Relaxed surfaces of Al8BiP7 (F-43m)

Miller indices refer to the conventional cell with roughly a = 11.2 Å. A slab's termination, or an adsorbate's site, needn't be the most stable one. Unless it was free, the lattice is the bulk crystal's, which may come from another functional.

A (110) slab (24 Al, 3 Bi and 21 P atoms), relaxed in r2SCAN with the first 16 atoms held:
48
Lattice="7.8967 0 0 0 11.1677 0 0 0 24.4692" pbc="T T F"
Al 3.948 4.09 11.178
P 1.97 2.792 11.321
P 5.927 2.792 11.321
Al 0 4.195 11.306
P 1.979 8.376 11.312
P 5.918 8.376 11.312
Al 3.948 9.779 11.327
Al 0 9.674 11.455
P 0 0.007 13.291
P 3.948 0 13.291
Al 1.984 1.389 13.291
Al 5.912 1.389 13.291
P 0 5.577 13.291
Bi 3.948 5.584 13.291
Al 1.836 7.078 13.291
Al 6.061 7.078 13.291
P 2.011 2.825 7.263
P 5.886 2.825 7.263
P 2.056 8.09 7.255
P 5.841 8.09 7.255
Al 0 9.093 7.642
Al 3.948 3.98 7.776
Al 0 3.836 7.886
Al 3.948 9.333 7.853
Bi 0 0.013 9.209
P 3.948 0.014 9.342
Al 2.129 1.557 9.258
Al 5.768 1.557 9.258
Al 1.975 6.978 9.339
Al 5.922 6.978 9.339
P 0 5.623 9.4
P 3.948 5.64 9.385
P 1.949 8.46 15.229
P 5.947 8.46 15.229
P 1.949 2.779 15.25
P 5.948 2.779 15.25
Al 0 4.201 15.294
Al 3.948 9.8 15.266
Al 0 9.846 15.35
Al 3.948 4.074 15.504
Al 1.987 6.598 16.658
Al 5.91 6.598 16.658
Al 2.022 1.047 16.816
Al 5.875 1.047 16.816
P 0 5.52 17.243
P 3.948 11.045 17.263
P 3.948 5.534 17.37
Bi 0 10.917 17.956

A (110) slab (24 Al, 3 Bi and 21 P atoms), relaxed in r2SCAN:
48
Lattice="7.8967 0 0 0 11.1677 0 0 0 26.3143" pbc="T T F"
P 1.991 2.849 7.16
P 5.906 2.849 7.16
Al 3.948 3.887 7.684
Al 0 3.774 7.815
Bi 0 10.845 8.556
P 3.948 0.039 9.11
Al 2.037 1.372 9.087
Al 5.86 1.372 9.087
P 3.948 5.678 9.229
P 0 5.656 9.307
Al 1.979 6.798 9.83
Al 5.918 6.798 9.83
P 1.917 2.765 11.127
P 5.98 2.765 11.127
Al 3.948 3.976 11.059
Al 0 9.99 11.086
Al 3.948 10.045 11.104
P 1.973 8.599 11.242
P 5.923 8.599 11.242
Al 0 4.18 11.287
P 0 0.081 13.157
P 3.948 0.107 13.157
Al 1.968 1.464 13.157
Al 5.929 1.464 13.157
Bi 3.948 5.601 13.157
P 0 5.704 13.157
Al 1.846 7.22 13.157
Al 6.051 7.22 13.157
Al 0 4.18 15.027
P 1.973 8.599 15.073
P 5.923 8.599 15.073
P 1.917 2.765 15.187
P 5.98 2.765 15.187
Al 0 9.99 15.228
Al 3.948 10.045 15.211
Al 3.948 3.976 15.255
Al 1.979 6.798 16.485
Al 5.918 6.798 16.485
P 0 5.656 17.007
P 3.948 5.678 17.085
P 3.948 0.039 17.204
Al 2.037 1.372 17.227
Al 5.86 1.372 17.227
Bi 0 10.845 17.758
Al 0 3.774 18.499
Al 3.948 3.887 18.63
P 1.991 2.849 19.154
P 5.906 2.849 19.154

A (331) slab (32 Al, 4 Bi and 28 P atoms), relaxed in r2SCAN with the first 32 atoms held:
64
Lattice="7.8967 0 0 3.9484 17.2106 0 0 0 23.7743" pbc="T T F"
Al 1.836 7.795 9.792
Al 6.061 7.795 9.792
Al 7.897 16.314 9.823
Al 3.948 16.241 9.971
Bi 3.948 6.341 10.135
P 7.897 6.334 10.136
P 5.927 14.945 10.13
P 9.866 14.945 10.13
Al 7.897 10.743 10.983
Al 1.984 2.258 11.097
Al 5.912 2.258 11.097
Al 3.948 10.875 11.084
P 3.948 0.906 11.416
P 7.897 0.912 11.414
P 5.918 9.512 11.42
P 9.876 9.512 11.42
Al 7.897 5.444 12.385
Al 5.784 14.135 12.354
Al 10.009 14.135 12.354
Al 3.948 5.371 12.534
P 1.97 4.075 12.692
P 5.927 4.075 12.692
P 3.948 12.675 12.698
Bi 7.897 12.681 12.697
Al 3.948 17.084 13.545
Al 3.948 0.005 13.646
Al 5.933 8.598 13.659
Al 9.861 8.598 13.659
P 7.897 7.247 13.978
P 3.948 7.253 13.976
P 5.927 15.853 13.982
P 9.866 15.853 13.982
Bi 3.948 16.536 7.023
P 1.966 8.458 7.496
P 5.931 8.458 7.496
P 7.897 16.959 7.541
Al 1.981 0.879 7.725
Al 5.915 0.879 7.725
Al 7.897 9.631 7.714
Al 3.948 9.596 7.904
P 1.918 3.009 8.749
P 5.979 3.009 8.749
P 7.897 11.727 8.674
Al 3.948 4.118 8.838
P 3.948 11.763 8.83
Al 7.897 4.294 9.09
Al 5.983 12.737 9.544
Al 9.81 12.737 9.544
Al 2.099 3.132 14.975
Al 5.797 3.132 14.975
Al 3.948 11.545 15.021
P 3.948 1.687 15.279
P 5.874 10.224 15.308
P 9.92 10.224 15.308
Al 7.897 11.367 15.322
Bi 7.897 1.479 15.736
Al 5.906 14.273 15.727
Al 9.887 14.273 15.727
Al 7.897 5.74 15.788
Al 3.948 5.862 15.856
P 3.948 13.378 16.538
P 7.897 13.41 16.528
P 1.996 4.88 16.586
P 5.9 4.88 16.586

A (311) slab (32 Al, 4 Bi and 28 P atoms), relaxed in r2SCAN with the first 24 atoms held:
64
Lattice="7.8967 0 0 -3.9484 13.0953 0 0 0 27.7792" pbc="T T F"
P 1.979 5.353 11.711
P 5.918 5.353 11.711
Bi 0 11.905 11.712
P 3.948 11.902 11.718
Al 1.964 2.973 12.14
Al 5.933 2.973 12.14
Al 3.948 9.518 12.122
Al 0 9.357 12.163
P 0 2.381 13.396
P 3.948 2.384 13.39
P -1.979 8.933 13.398
P 1.979 8.933 13.398
Al -1.836 6.589 13.729
Al 1.836 6.589 13.729
Al 0 0.012 13.815
Al 3.948 0.083 13.964
P 0 5.95 15.086
Bi 3.948 5.952 15.08
P -1.979 12.496 15.078
P 1.979 12.496 15.078
Al 3.948 3.405 15.53
Al 0 3.565 15.49
Al -1.964 10.116 15.507
Al 1.964 10.116 15.507
Bi 0.836 4.718 7.855
Al 3.967 12.479 7.956
P -1.877 11.422 8.222
P 1.888 11.48 8.238
P 3.527 4.731 8.354
Al 0.125 2.057 8.631
Al 3.892 2.697 9.32
Al -1.996 9.389 9.264
Al 1.978 9.431 9.271
P 5.993 1.893 10.006
P -0.005 8.275 9.994
P 3.933 8.306 10.027
P 1.949 1.714 10.131
Al -2.116 12.481 10.322
Al 2.114 12.608 10.311
Al 0.047 5.793 10.351
Al 3.901 5.851 10.417
P 1.957 2.94 16.714
P 5.932 2.979 16.698
P 0.01 9.494 16.706
P 3.954 9.611 16.744
Al 1.886 0.63 17.132
Al 5.923 0.641 17.111
Al 0.054 7.146 17.156
Al 3.98 7.247 17.399
P -0.095 12.988 18.24
P -1.853 6.528 18.439
P 1.95 6.441 18.458
Al 6.017 4.141 18.837
Al 0.019 10.631 18.811
Al 2.084 3.985 18.872
Al 3.976 10.454 18.963
Bi 7.627 0.795 19.562
Al 4.784 1.493 19.601
Al 2.663 8.097 19.934
P 0.067 3.403 19.958
Al 5.286 8.118 19.956
P 4.099 3.583 20.127
P -1.909 10.287 20.136
P 1.954 10.275 20.121

A (210) slab (40 Al, 5 Bi and 35 P atoms), relaxed in r2SCAN with the first 28 atoms held:
80
Lattice="11.1677 0 0 -5.5838 12.4859 0 0 0 26.8179" pbc="T T F"
P 2.792 4.991 11.475
P 8.376 4.997 11.463
P 0.007 11.237 11.469
P 5.577 11.237 11.469
Al -1.494 9.496 12.049
Al 1.389 3.118 12.083
Al 4.195 9.355 12.096
Al 7.078 3.165 12.224
P 8.376 1.243 12.715
P 2.792 1.254 12.72
Bi 0 7.492 12.717
P 5.584 7.492 12.717
Al -4.09 11.818 13.211
Al 4.195 5.628 13.339
Al -1.494 5.487 13.385
Al 1.389 11.865 13.351
P 0.007 3.746 13.966
P 5.577 3.746 13.966
P -2.792 9.986 13.972
P 2.792 9.992 13.96
Al 9.674 2.004 14.547
Al 4.195 1.863 14.594
Al 6.973 8.113 14.581
Al 1.494 8.16 14.722
Bi 0 0 15.215
P 5.584 0 15.215
P -2.792 6.249 15.218
P 2.792 6.237 15.212
P 9.233 3.786 7.509
Bi 4.929 10.825 7.513
P 2.602 3.678 7.629
Al 0.414 4.38 7.728
P 0.085 9.946 7.692
Al 8.12 1.952 8.398
P 5.562 6.399 8.816
Al -1.065 8.423 8.831
Al 4.461 8.431 8.765
Al 1.835 1.905 8.886
P -2.682 12.382 8.915
P -0.045 6.266 9.03
P 3.061 12.208 8.968
Al 4.022 4.663 9.379
Al 1.292 10.567 9.527
Al -4.241 10.769 9.565
Al -1.41 4.389 9.719
Bi 5.79 2.544 9.853
P -2.945 8.795 10.222
P -0.008 2.473 10.322
P 2.758 8.809 10.306
Al 1.563 6.816 10.676
Al 4.15 0.516 10.789
Al 6.869 6.846 10.755
Al 9.808 0.575 10.9
Al 1.344 4.421 15.765
Al -1.364 10.61 15.753
Al 6.961 4.464 15.885
Al 3.982 10.476 15.878
P 5.474 8.724 16.323
P 8.341 2.537 16.442
P 2.808 2.597 16.379
P -0.079 8.722 16.528
Al 6.936 0.709 17.092
Al 4.202 6.893 17.114
Al -1.604 6.909 17.168
Al 1.535 0.79 17.256
P -2.817 11.192 17.593
P -0.029 4.989 17.715
P 2.694 11.237 17.816
Al -0.97 2.809 17.87
Al 1.68 9.106 17.993
Al 6.7 9.414 18.227
Al 3.955 3.377 18.283
Bi 6.192 5.391 18.403
Al -1.193 12.389 18.555
Al 2.121 5.324 18.749
Al 4.968 11.478 18.673
P -3.207 7.456 18.862
P 5.631 1.7 18.968
P 2.901 7.491 19.046
P 0.14 1.209 19.118

A (210) slab (40 Al, 5 Bi and 35 P atoms), relaxed in r2SCAN with the first 28 atoms held:
80
Lattice="11.1677 0 0 -5.5838 12.4859 0 0 0 26.8179" pbc="T T F"
P 2.792 4.991 11.475
P 8.376 4.997 11.463
P 0.007 11.237 11.469
P 5.577 11.237 11.469
Al -1.494 9.496 12.049
Al 1.389 3.118 12.083
Al 4.195 9.355 12.096
Al 7.078 3.165 12.224
P 8.376 1.243 12.715
P 2.792 1.254 12.72
Bi 0 7.492 12.717
P 5.584 7.492 12.717
Al -4.09 11.818 13.211
Al 4.195 5.628 13.339
Al -1.494 5.487 13.385
Al 1.389 11.865 13.351
P 0.007 3.746 13.966
P 5.577 3.746 13.966
P -2.792 9.986 13.972
P 2.792 9.992 13.96
Al 9.674 2.004 14.547
Al 4.195 1.863 14.594
Al 6.973 8.113 14.581
Al 1.494 8.16 14.722
Bi 0 0 15.215
P 5.584 0 15.215
P -2.792 6.249 15.218
P 2.792 6.237 15.212
P 9.23 3.787 7.508
Bi 4.929 10.825 7.512
P 2.602 3.677 7.627
Al 0.412 4.373 7.727
P 0.05 9.968 7.711
Al 8.115 1.953 8.397
P 5.563 6.396 8.814
Al -1.076 8.41 8.842
Al 4.466 8.43 8.763
Al 1.841 1.903 8.884
P -2.677 12.375 8.918
P -0.04 6.264 9.028
P 3.062 12.209 8.965
Al 4.02 4.663 9.38
Al 1.299 10.573 9.537
Al -4.243 10.767 9.565
Al -1.411 4.389 9.719
Bi 5.789 2.544 9.853
P -2.951 8.793 10.225
P -0.005 2.472 10.317
P 2.759 8.807 10.3
Al 1.563 6.815 10.68
Al 4.151 0.516 10.795
Al 6.865 6.842 10.758
Al 9.807 0.576 10.902
Al 1.344 4.422 15.767
Al -1.367 10.614 15.76
Al 6.961 4.463 15.889
Al 3.985 10.476 15.879
P 5.475 8.722 16.323
P 8.339 2.535 16.439
P 2.805 2.599 16.373
P -0.078 8.724 16.522
Al 6.928 0.711 17.098
Al 4.201 6.892 17.119
Al -1.603 6.912 17.168
Al 1.542 0.794 17.262
P -2.81 11.208 17.599
P -0.032 4.991 17.711
P 2.696 11.238 17.815
Al -0.974 2.812 17.869
Al 1.671 9.113 18.001
Al 6.715 9.425 18.216
Al 3.946 3.371 18.284
Bi 6.198 5.387 18.409
Al -1.131 12.319 18.603
Al 4.972 11.481 18.67
Al 2.118 5.321 18.751
P -3.203 7.463 18.86
P 5.624 1.702 18.959
P 2.893 7.492 19.045
P 0.137 1.215 19.115
